Relaxed crystal structures

NiAu3 (Pm-3m), relaxed in r2SCAN:
{"group": "Pm-3m", "cell": {"a": 3.982}, "sites": [["Ni", "1a", 0, 0, 0], ["Au", "3c", 0, 0.5, 0.5]]}

NiBe3 (Pmma), relaxed in r2SCAN:
{"group": "Pmma", "cell": {"a": 7.357, "b": 4.459, "c": 4.069}, "sites": [["Ni", "2a", 0, 0, 0], ["Ni", "2f", 0.25, 0.5, 0.3023], ["Be", "2b", 0, 0.5, 0], ["Be", "2e", 0.25, 0, 0.3105], ["Be", "4h", 0, 0.2479, 0.5], ["Be", "4k", 0.25, 0.2515, 0.807]]}

NiBe3 (Fm-3m), relaxed in r2SCAN:
{"group": "Fm-3m", "cell": {"a": 5.112}, "sites": [["Ni", "4a", 0, 0, 0], ["Be", "4b", 0.5, 0.5, 0.5], ["Be", "8c", 0.25, 0.25, 0.25]]}
